Relaxed structures from a DFT study of AlF2 adsorbed on Al/Rh-terminated RhAl(110)

They can include metastable forms and reference structures, such as a clean host or a free molecule. Learned potentials proposed many of the starting structures, and made any amorphous part.

A slab (Al33F2Rh32), relaxed in rev-vdW-DF2 with the first 32 atoms held:
67
Lattice="10.3569 0 0 -3.4523 9.7646 0 0 0 22.5" pbc="T T F"
Rh 0.863 1.221 6
Al 3.452 1.221 6
Rh 6.042 1.221 6
Al 8.631 1.221 6
Al 0 3.662 6
Rh 2.589 3.662 6
Al 5.178 3.662 6
Rh 7.768 3.662 6
Rh -0.863 6.103 6
Al 1.726 6.103 6
Rh 4.315 6.103 6
Al 6.905 6.103 6
Al -1.726 8.544 6
Rh 0.863 8.544 6
Al 3.452 8.544 6
Rh 6.042 8.544 6
Al 0 0 8.114
Rh 2.589 0 8.114
Al 5.178 0 8.114
Rh 7.768 0 8.114
Rh -0.863 2.441 8.114
Al 1.726 2.441 8.114
Rh 4.315 2.441 8.114
Al 6.905 2.441 8.114
Al -1.726 4.882 8.114
Rh 0.863 4.882 8.114
Al 3.452 4.882 8.114
Rh 6.042 4.882 8.114
Rh -2.589 7.324 8.114
Al 0 7.324 8.114
Rh 2.589 7.324 8.114
Al 5.179 7.324 8.114
Rh 0.872 1.216 10.182
Al 3.451 1.215 10.245
Rh 6.04 1.23 10.205
Al 8.632 1.22 10.244
Al 0 3.666 10.232
Rh 2.591 3.659 10.182
Rh 7.759 3.66 10.205
Rh -0.87 6.108 10.187
Al 1.722 6.106 10.241
Rh 4.319 6.102 10.182
Al 6.909 6.106 10.244
Rh 0.856 8.549 10.187
Al 3.449 8.543 10.232
Rh 6.049 8.537 10.182
Al 5.182 3.659 10.26
Al -1.726 8.544 10.252
Rh -0.828 2.443 12.228
Rh 0.849 4.886 12.237
Rh 2.581 7.336 12.237
Rh 4.325 9.731 12.228
Rh 2.593 0.01 12.259
Rh 4.323 2.472 12.294
Rh 6.015 4.865 12.294
Rh 7.759 7.316 12.259
Al 0 0 12.414
Al 3.416 4.908 12.404
Al -0.001 7.324 12.432
Al 5.179 0.026 12.453
Al 1.757 2.459 12.467
Al 8.606 4.873 12.453
Al 5.172 7.289 12.467
Al 6.998 2.375 12.622
Al 5.278 3.594 14.345
F 6.745 2.554 14.533
F 4.698 4.005 15.844

A slab (Al33F2Rh32), relaxed in rev-vdW-DF2 with the first 32 atoms held:
67
Lattice="10.3569 0 0 -3.4523 9.7646 0 0 0 22.5" pbc="T T F"
Rh 0.863 1.221 6
Al 3.452 1.221 6
Rh 6.042 1.221 6
Al 8.631 1.221 6
Al 0 3.662 6
Rh 2.589 3.662 6
Al 5.178 3.662 6
Rh 7.768 3.662 6
Rh -0.863 6.103 6
Al 1.726 6.103 6
Rh 4.315 6.103 6
Al 6.905 6.103 6
Al -1.726 8.544 6
Rh 0.863 8.544 6
Al 3.452 8.544 6
Rh 6.042 8.544 6
Al 0 0 8.114
Rh 2.589 0 8.114
Al 5.178 0 8.114
Rh 7.768 0 8.114
Rh -0.863 2.441 8.114
Al 1.726 2.441 8.114
Rh 4.315 2.441 8.114
Al 6.905 2.441 8.114
Al -1.726 4.882 8.114
Rh 0.863 4.882 8.114
Al 3.452 4.882 8.114
Rh 6.042 4.882 8.114
Rh -2.589 7.324 8.114
Al 0 7.324 8.114
Rh 2.589 7.324 8.114
Al 5.179 7.324 8.114
Rh 0.87 1.215 10.187
Rh 6.034 1.228 10.182
Al 8.634 1.222 10.232
Al 0.004 3.659 10.241
Rh 2.596 3.657 10.187
Al 5.174 3.659 10.245
Rh 7.764 3.663 10.182
Rh -0.865 6.106 10.182
Al 1.726 6.099 10.232
Rh 4.324 6.105 10.205
Al -1.725 8.549 10.245
Rh 0.854 8.549 10.182
Al 3.451 8.545 10.244
Rh 6.043 8.535 10.205
Al 3.452 1.22 10.252
Al 6.901 6.106 10.26
Rh 7.758 0.033 12.228
Rh -0.854 2.428 12.238
Rh 0.878 4.878 12.237
Rh 2.555 7.322 12.228
Rh 4.324 2.449 12.259
Rh 6.068 4.9 12.295
Rh 7.76 7.293 12.295
Rh -0.868 9.754 12.259
Al 5.178 0 12.415
Al 1.727 2.441 12.431
Al -1.689 4.856 12.404
Al 6.911 2.475 12.467
Al 3.478 4.893 12.454
Al -0.03 7.306 12.467
Al 6.903 9.737 12.454
Al 5.085 7.389 12.626
Al 6.808 6.171 14.346
F 5.339 7.208 14.536
F 7.389 5.762 15.845
